Relaxed structures from a DFT study of a C dangling bond (backed by three Si) near the interface of Al2O3 on 4H-SiC(0001)

They can include metastable forms and reference structures, such as a clean host or a free molecule. Learned potentials proposed many of the starting structures, and made any amorphous part.

A periodic cell (Al100C150H7O162Si150, charge +1), relaxed in HSE06:
569
Lattice="10.6706 11.0892 0 -11.5242 11.0892 0 0.2194 0.2714 24.2736" pbc="T T T"
C -3.337 11.874 0.112
C 7.742 11.876 0.126
C -0.778 3.073 0.226
C -3.791 3.736 0.214
C -4.622 6.643 0.223
C 0.429 8.197 0.208
C -5.522 9.605 0.173
C 5.577 9.617 0.186
C -1.205 14.162 0.225
C -4.21 14.828 0.217
C -7.25 15.508 0.187
C 3.848 15.518 0.181
C -5.046 17.735 0.229
C 0.002 19.289 0.208
C 0.05 0.08 0.291
C -7.673 7.51 0.285
C 3.421 7.505 0.28
C -2.426 8.899 0.252
C -8.513 10.467 0.278
C 2.582 10.469 0.273
C -0.373 11.17 0.285
C 4.74 12.598 0.321
C -2.855 19.992 0.258
C 2.209 2.33 0.371
C 1.284 5.224 0.366
C -1.644 5.968 0.429
C 1.782 13.416 0.37
C 0.857 16.316 0.367
C -2.068 17.06 0.43
C -6.316 12.59 0.649
Si -2.501 2.51 0.795
Si -6.367 6.179 0.772
Si 4.736 6.191 0.776
Si -4.204 8.377 0.789
Si 6.886 8.396 0.798
Si -4.991 11.295 0.758
Si 6.049 11.345 0.809
Si -2.916 13.603 0.798
Si 5.173 14.35 0.849
Si 0.443 1.829 0.89
Si -3.373 5.436 0.905
Si 1.695 7.006 0.871
Si -7.187 9.197 0.914
Si 3.914 9.202 0.908
Si -10.237 9.885 0.89
Si 0.87 9.888 0.884
Si -2.089 10.662 0.855
Si 8.99 10.672 0.86
Si 0.029 12.92 0.884
Si -5.897 14.404 0.871
Si -3.794 16.54 0.909
Si 1.268 18.095 0.869
Si 2.625 4.047 1.012
Si -1.188 7.687 0.99
Si -8.095 12.133 1.026
Si 3.057 12.152 0.988
Si 2.202 15.134 1.002
Si -1.618 18.783 0.992
Si -0.399 4.73 1.058
Si -0.822 15.822 1.056
C -2.508 2.517 2.726
C -6.37 6.22 2.708
C 4.726 6.224 2.709
C -4.203 8.433 2.707
C 6.898 8.433 2.716
C -2.084 10.664 2.75
C -5.096 11.412 2.722
C 6.034 11.38 2.727
C -2.932 13.605 2.725
C 0.477 1.799 2.783
C -3.374 5.466 2.789
C 1.741 6.962 2.776
C -1.225 7.701 2.843
C -7.217 9.203 2.783
C 3.881 9.201 2.78
C -10.194 9.919 2.781
C 0.905 9.92 2.776
C 9.014 10.662 2.758
C 3.038 12.142 2.83
C 0.057 12.887 2.777
C -5.933 14.357 2.785
C 5.168 14.353 2.752
C 2.183 15.109 2.848
C -3.799 16.556 2.792
C 1.315 18.051 2.775
C -1.65 18.789 2.845
C 2.607 4.021 2.854
C -0.388 4.736 2.887
C -8.077 12.145 2.869
C -0.813 15.825 2.886
Si -1.244 1.298 3.398
Si -2.111 4.229 3.435
Si -5.088 4.99 3.39
Si 3.036 5.759 3.422
Si -2.943 7.196 3.407
Si -5.922 7.939 3.361
Si 5.177 7.95 3.362
Si -8.923 8.683 3.417
Si 2.179 8.687 3.414
Si -0.803 9.433 3.418
Si -3.779 10.145 3.363
Si 7.307 10.158 3.38
Si -6.78 10.9 3.429
Si 4.336 10.907 3.416
Si -9.805 11.637 3.437
Si 1.323 11.642 3.42
Si -1.658 12.388 3.395
Si -4.631 13.127 3.378
Si 6.456 13.112 3.367
Si 3.478 13.873 3.436
Si -2.532 15.322 3.436
Si -5.512 16.106 3.4
Si 2.612 16.842 3.417
Si -3.371 18.292 3.411
Si -1.237 20.523 3.422
Si 0.897 3.507 3.468
Si 0.052 6.473 3.464
Si -7.632 13.882 3.457
Si 0.478 14.595 3.462
Si -0.373 17.562 3.464
C -1.235 1.299 5.296
C 0.905 3.507 5.339
C -2.098 4.243 5.318
C 3.037 5.741 5.311
C 0.051 6.47 5.337
C -2.947 7.21 5.296
C -5.929 7.946 5.267
C 5.17 7.946 5.27
C -8.916 8.684 5.306
C 2.182 8.684 5.304
C -0.806 9.437 5.302
C -3.801 10.166 5.262
C 7.304 10.159 5.278
C -6.78 10.905 5.306
C 4.321 10.904 5.3
C -9.776 11.641 5.317
C 1.327 11.642 5.306
C -1.66 12.39 5.291
C -4.648 13.118 5.277
C 6.449 13.116 5.274
C -7.63 13.866 5.329
C 3.47 13.864 5.317
C 0.48 14.595 5.335
C -2.523 15.331 5.318
C -5.511 16.085 5.292
C 5.587 16.083 5.286
C 2.611 16.829 5.308
C -0.375 17.558 5.337
C -3.372 18.297 5.3
C -1.232 20.525 5.307
Si 0.468 1.783 5.945
Si 2.61 4.015 5.947
Si -0.386 4.741 5.948
Si -3.376 5.484 5.924
Si 4.742 6.233 5.929
Si 1.757 6.964 5.948
Si -1.238 7.709 5.928
Si -4.229 8.438 5.912
Si 6.872 8.441 5.919
Si -7.207 9.173 5.926
Si 3.893 9.179 5.923
Si 0.904 9.916 5.932
Si -2.09 10.666 5.913
Si 9.005 10.662 5.921
Si -5.073 11.394 5.917
Si 6.027 11.392 5.914
Si -8.066 12.136 5.935
Si 3.038 12.135 5.926
Si 0.05 12.871 5.938
Si -2.946 13.611 5.93
Si 8.145 13.61 5.929
Si -5.917 14.361 5.927
Si 5.181 14.357 5.92
Si 2.189 15.099 5.939
Si -0.808 15.829 5.947
Si -3.798 16.575 5.927
Si 4.318 17.315 5.924
Si 1.332 18.049 5.948
Si -1.664 18.797 5.93
Si 0.474 21 5.938
C 0.478 1.78 7.823
C 2.614 4.007 7.826
C -0.383 4.74 7.826
C -3.365 5.492 7.802
C 4.746 6.229 7.814
C 1.757 6.954 7.828
C -1.236 7.711 7.802
C -4.229 8.444 7.797
C 6.869 8.441 7.804
C -7.211 9.179 7.816
C 3.887 9.179 7.815
C 0.907 9.908 7.812
C -2.096 10.664 7.796
C 9.004 10.664 7.803
C -5.081 11.39 7.796
C 6.018 11.389 7.797
C -8.062 12.137 7.811
C 3.036 12.137 7.806
C 0.052 12.868 7.817
C -2.954 13.611 7.813
C 8.143 13.611 7.814
C -5.913 14.363 7.808
C 5.184 14.362 7.805
C 2.188 15.095 7.822
C -0.808 15.828 7.825
C -3.791 16.58 7.805
C 4.319 17.318 7.81
C 1.331 18.042 7.828
C -1.662 18.8 7.804
C 0.48 20.996 7.817
Si -0.818 3.006 8.438
Si -1.661 5.992 8.443
Si -4.641 6.715 8.45
Si -2.523 8.937 8.434
Si 8.574 8.937 8.438
Si -0.376 11.136 8.431
Si -3.386 11.883 8.439
Si 7.711 11.883 8.44
Si -6.35 12.634 8.426
Si 4.749 12.633 8.423
Si 1.765 13.369 8.447
Si -1.242 14.095 8.436
Si -7.198 15.591 8.442
Si 3.9 15.589 8.438
Si -2.086 17.08 8.444
Si -0.804 22.225 8.437
Si 1.326 5.229 8.464
Si 3.462 7.456 8.455
Si 0.471 8.182 8.45
Si -5.504 9.666 8.457
Si 5.594 9.667 8.458
Si -8.49 10.416 8.455
Si 2.609 10.418 8.451
Si -9.335 13.37 8.451
Si -4.211 14.872 8.457
Si 6.884 14.872 8.455
Si 0.902 16.316 8.461
Si -5.067 17.805 8.454
Si 3.036 18.542 8.454
Si 0.045 19.269 8.453
C -0.829 2.991 10.314
C -1.643 6.009 10.312
C -4.635 6.712 10.331
C 3.453 7.449 10.349
C 0.48 8.169 10.341
C -2.529 8.945 10.309
C 8.57 8.944 10.313
C -0.373 11.121 10.311
C -3.409 11.877 10.332
C 7.689 11.877 10.334
C -6.349 12.647 10.294
C 4.748 12.647 10.292
C -1.256 14.08 10.312
C -7.196 15.583 10.333
C 3.902 15.583 10.33
C -2.07 17.097 10.313
C -5.061 17.799 10.335
C 3.026 18.538 10.348
C 0.054 19.257 10.343
C -0.798 22.21 10.316
C 1.325 5.21 10.367
C -5.515 9.66 10.358
C 5.583 9.66 10.361
C -8.49 10.431 10.356
C 2.607 10.431 10.354
C -9.327 13.375 10.358
C 1.77 13.375 10.354
C -4.201 14.894 10.369
C 6.896 14.895 10.368
C 0.899 16.298 10.365
Si 0.471 1.767 10.899
Si 2.626 4.01 10.947
Si -0.415 4.731 10.94
Si 4.762 6.227 10.941
Si 0.904 9.887 10.948
Si -2.102 10.661 10.901
Si 8.995 10.661 10.903
Si 0.045 12.855 10.895
Si -2.971 13.598 10.897
Si 8.126 13.598 10.897
Si -5.9 14.362 10.917
Si 5.197 14.361 10.915
Si 2.2 15.098 10.944
Si -0.84 15.819 10.939
Si 4.336 17.315 10.938
Si -3.315 5.553 11.03
Si 1.75 6.927 10.965
Si -1.244 7.73 10.955
Si -4.226 8.428 10.991
Si 6.872 8.428 10.993
Si -7.223 9.171 10.954
Si 3.874 9.172 10.953
Si -5.124 11.387 10.976
Si 5.974 11.389 10.975
Si -8.035 12.162 10.959
Si 3.062 12.162 10.956
Si -3.74 16.641 11.033
Si 1.324 18.014 10.965
Si -1.67 18.818 10.957
Si 0.478 20.975 10.951
H 0.497 1.72 12.373
H 4.734 6.199 12.431
H 0.069 12.807 12.37
H 4.309 17.289 12.428
O -0.534 4.661 12.521
O -2.023 10.741 12.534
O 9.076 10.739 12.536
O -0.957 15.75 12.52
O 2.788 4.024 12.626
O 1.834 6.881 12.626
O -1.355 7.908 12.606
O -4.19 8.298 12.588
O 6.909 8.295 12.59
O -7.345 9.263 12.605
O 3.752 9.264 12.604
O 0.886 9.688 12.591
O -5.352 11.434 12.604
O 5.747 11.439 12.604
O -7.887 12.255 12.635
O 3.209 12.255 12.632
O -3.088 13.535 12.558
O 8.012 13.535 12.558
O -5.904 14.288 12.588
O 5.193 14.287 12.587
O 2.361 15.113 12.624
O 1.408 17.968 12.626
O -1.779 18.994 12.608
O 0.461 20.775 12.593
O -3.111 5.73 12.655
O -3.533 16.814 12.658
Al -2.99 7.433 13.546
Al -6.855 10.833 13.47
Al 4.243 10.835 13.47
Al 3.61 14.006 13.547
Al -3.415 18.522 13.548
Al -7.486 14.008 13.55
Al -1.729 4.083 13.666
Al 2.011 8.49 13.666
Al -0.937 9.438 13.681
Al -1.961 12.131 13.748
Al 9.137 12.128 13.749
Al 6.483 13.452 13.747
Al -2.157 15.179 13.664
Al 1.585 19.577 13.668
Al -1.363 20.526 13.682
Al -4.614 13.458 13.752
Al 2.555 5.418 13.933
Al 2.129 16.507 13.931
O -0.764 2.606 14.136
O -1.193 13.698 14.134
O -0.628 11.114 14.411
O 10.471 11.113 14.412
O -3.351 3.773 14.581
O -2.402 8.909 14.61
O -8.378 10.137 14.597
O 2.718 10.136 14.595
O -3.567 12.12 14.6
O 7.531 12.117 14.598
O -6.373 13.058 14.636
O 4.72 13.051 14.631
O -3.778 14.865 14.584
O -2.827 19.996 14.611
O 3.937 4.395 14.728
O 2.874 7.081 14.722
O 3.511 15.484 14.725
O 2.447 18.17 14.721
O 0.477 8.782 14.768
O 0.052 19.87 14.77
Al -10.014 11.031 14.874
Al 1.082 11.03 14.872
O -9.505 12.743 14.894
O 1.589 12.743 14.892
O 1.271 4.538 14.957
O 0.844 15.627 14.955
Al 0.709 2.787 15.062
O -1.322 5.206 15.055
O -5.961 10.494 15.146
O 5.14 10.485 15.14
Al 0.28 13.877 15.06
O -1.749 16.299 15.056
O -3.456 6.82 15.235
O -3.884 17.909 15.237
Al -3.13 5.138 15.716
Al -3.554 16.229 15.718
Al -4.411 11.188 15.78
Al 6.685 11.185 15.777
Al 0.148 5.478 15.977
Al -0.278 16.568 15.976
Al -7.284 9.621 16.067
Al 3.814 9.618 16.062
Al -2.943 8.383 16.213
Al -6.78 12.456 16.235
Al 4.316 12.458 16.234
Al -3.37 19.472 16.215
Al -7.083 15.473 16.415
Al 4.016 15.474 16.412
Al 2.837 7.16 16.479
Al 2.411 18.25 16.478
O -0.14 2.387 16.642
O 0.97 6.888 16.613
Al 0.375 8.617 16.592
O -10.518 10.666 16.626
O 0.579 10.665 16.624
O -0.57 13.476 16.64
O 0.545 17.978 16.613
Al -0.052 19.706 16.594
O -6.572 8.013 16.82
O 4.525 8.009 16.822
O -8.793 8.88 16.847
O 2.304 8.879 16.844
O -5.3 15.46 16.768
O 5.801 15.462 16.757
O -3.732 10.016 16.895
O 7.365 10.014 16.894
O -5.125 12.469 16.9
O 5.973 12.47 16.892
O -7.63 11.122 17.038
O 3.466 11.121 17.028
O -1.39 8.459 17.149
O -7.476 13.852 17.13
O 3.622 13.855 17.128
O -1.816 19.55 17.15
O -2.21 5.064 17.318
O 3.251 5.531 17.262
O -2.639 16.152 17.321
O 2.826 16.621 17.259
Al 0.232 0.937 17.563
O 0.35 4.7 17.636
Al -0.193 12.026 17.559
O -0.079 15.79 17.633
O -3.804 7.45 17.71
Al -4.678 14.035 17.699
Al 6.424 14.035 17.688
O -4.232 18.537 17.713
Al -1.059 3.566 17.754
Al -1.486 14.656 17.753
Al -9.183 10.432 17.862
Al 1.918 10.433 17.857
O -2.997 13.714 18.095
O 8.103 13.713 18.09
Al -5.467 7.784 18.192
Al 5.629 7.782 18.196
Al 1.883 5.159 18.411
Al -2.458 6.475 18.356
O -9.686 12.176 18.39
O 1.413 12.176 18.385
Al 1.455 16.25 18.407
Al -2.888 17.562 18.36
O -1.444 11.225 18.54
O 9.656 11.224 18.546
O 0.581 9.062 18.631
Al -8.249 13.188 18.567
Al 2.85 13.19 18.567
O 0.153 20.152 18.633
Al -3.969 10.313 18.68
Al 7.128 10.311 18.68
O -5.548 9.482 18.89
O 5.551 9.477 18.892
Al -1.199 9.062 18.968
Al -1.627 20.154 18.968
O -0.469 2.619 19.245
O 2.381 3.544 19.204
O -0.894 13.71 19.242
O 1.95 14.635 19.197
O -8.393 9.977 19.348
O 2.707 9.974 19.343
O -1.281 7.237 19.42
Al -2.37 12.549 19.397
Al 8.723 12.548 19.401
O -5.36 14.541 19.377
O 5.739 14.545 19.358
O -1.709 18.327 19.419
O -5.736 6.455 19.504
O 5.362 6.456 19.514
O -6.934 12.281 19.505
O 4.171 12.271 19.484
O -2.902 9.306 19.614
O 8.197 9.307 19.616
O -4.155 11.898 19.565
O 6.944 11.897 19.553
O 1.7 6.42 19.683
Al -6.789 10.469 19.668
Al 4.311 10.464 19.671
O 1.27 17.513 19.68
O -2.965 5.513 19.766
Al 1.78 8.416 19.841
O -3.393 16.601 19.772
Al 1.351 19.503 19.842
Al -4.62 5.111 19.938
Al -5.049 16.202 19.946
Al 1.013 2.829 20.115
Al 0.588 13.92 20.113
Al 5.495 13.134 20.45
Al -5.593 13.125 20.469
O -7.731 8.108 20.629
O 3.364 8.107 20.631
Al -1.667 6.288 20.921
Al -2.093 17.383 20.923
Al -6.668 6.873 21.042
O -0.889 9.689 20.971
O -1.314 20.78 20.98
Al 4.43 6.88 21.054
O -10.001 12.454 21.057
O 1.095 12.453 21.052
O 0.688 4.169 21.202
O -1.9 12.236 21.198
O 9.191 12.238 21.208
O 0.259 15.261 21.198
Al 1.51 5.803 21.424
Al -2.579 9.181 21.409
Al 8.515 9.189 21.413
O -6.591 10.312 21.435
O 4.506 10.313 21.437
Al 1.082 16.894 21.422
O 1.368 9.099 21.526
Al -0.36 11.342 21.494
Al 10.728 11.348 21.503
O 0.944 20.188 21.529
O 3.435 5.456 21.614
O 3.999 13.64 21.613
O 2.999 16.553 21.608
O -0.07 6.839 21.732
O -2.814 7.395 21.717
O -7.068 13.609 21.683
O -0.497 17.933 21.731
O -3.241 18.489 21.718
O -4.65 5.139 21.778
O -5.371 7.859 21.848
O -4.309 13.422 21.809
O 6.78 13.425 21.791
O -5.076 16.23 21.789
O 5.723 7.866 21.861
O -1.848 4.693 22.018
Al -8.068 9.32 22.042
Al 3.026 9.324 22.047
O -3.833 10.347 21.976
O 7.262 10.354 21.974
O -2.274 15.785 22.023
Al -8.537 12.525 22.14
Al 2.565 12.529 22.132
Al -3.256 12.02 22.363
Al 7.828 12.026 22.381
Al -3.439 3.952 22.518
Al -0.01 8.524 22.523
Al -5.352 9.572 22.475
Al 5.745 9.588 22.492
Al -3.86 15.046 22.517
Al -0.441 19.621 22.522
Al -4.212 6.772 22.566
Al -7.571 15.143 22.625
Al 3.52 15.148 22.621
Al -4.637 17.872 22.571
Al -0.256 4.214 22.738
Al -0.678 15.303 22.738
O 2.763 10.96 23.049
O 3.531 8.059 23.15
O -1.741 9.139 23.133
O -8.32 10.966 23.061
O -0.046 11.437 23.149
O -2.17 20.234 23.136
O 2.603 2.814 23.196
O 1.228 5.263 23.231
O -7.548 8.076 23.154
O -11.125 11.436 23.155
O 2.187 13.901 23.191
O 0.799 16.352 23.229
H 4.934 12.865 23.501
H -1.372 6.286 23.615
H -1.798 17.38 23.616
